Relaxed structures from a DFT study of the gas-phase silylation Cu(P(CH3)3)(acac) + SiH4 → Cu(P(CH3)3)(SiH3) + Hacac; Hacac: acetylacetone (enol), acac: acetylacetonate

They can include metastable forms and fragments. Learned potentials proposed many of the starting structures.

The products' complex (8 C, 1 Cu, 20 H, 2 O, 1 P and 1 Si atoms, singlet), relaxed in ωB97X-D3(BJ):
33
pbc="F F F"
Cu -0.493 1.245 0.505
C 3.99 -0.027 0.257
H 3.905 1.065 0.144
H 4.43 -0.249 1.237
H 4.645 -0.402 -0.545
C 2.629 -0.627 0.123
O 2.077 -0.458 -1.073
C 1.968 -1.273 1.136
H 2.44 -1.364 2.113
C 0.611 -1.722 0.953
C -0.135 -2.273 2.138
H -1.041 -2.799 1.809
H -0.418 -1.421 2.78
H 0.502 -2.94 2.736
O 0.027 -1.62 -0.152
C -3.094 -0.465 -0.884
H -3.724 -0.142 -0.043
H -3.729 -0.656 -1.762
H -2.569 -1.388 -0.596
P -1.844 0.809 -1.232
C -2.834 2.218 -1.828
H -3.436 2.619 -1
H -2.161 3.016 -2.176
H -3.501 1.922 -2.652
C -1.05 0.196 -2.75
H -1.785 0.088 -3.563
H -0.597 -0.783 -2.543
H -0.257 0.889 -3.064
Si 0.789 1.761 2.345
H 2.258 1.935 2.067
H 1.171 -0.888 -1.005
H 0.438 3.017 3.092
H 0.788 0.718 3.433
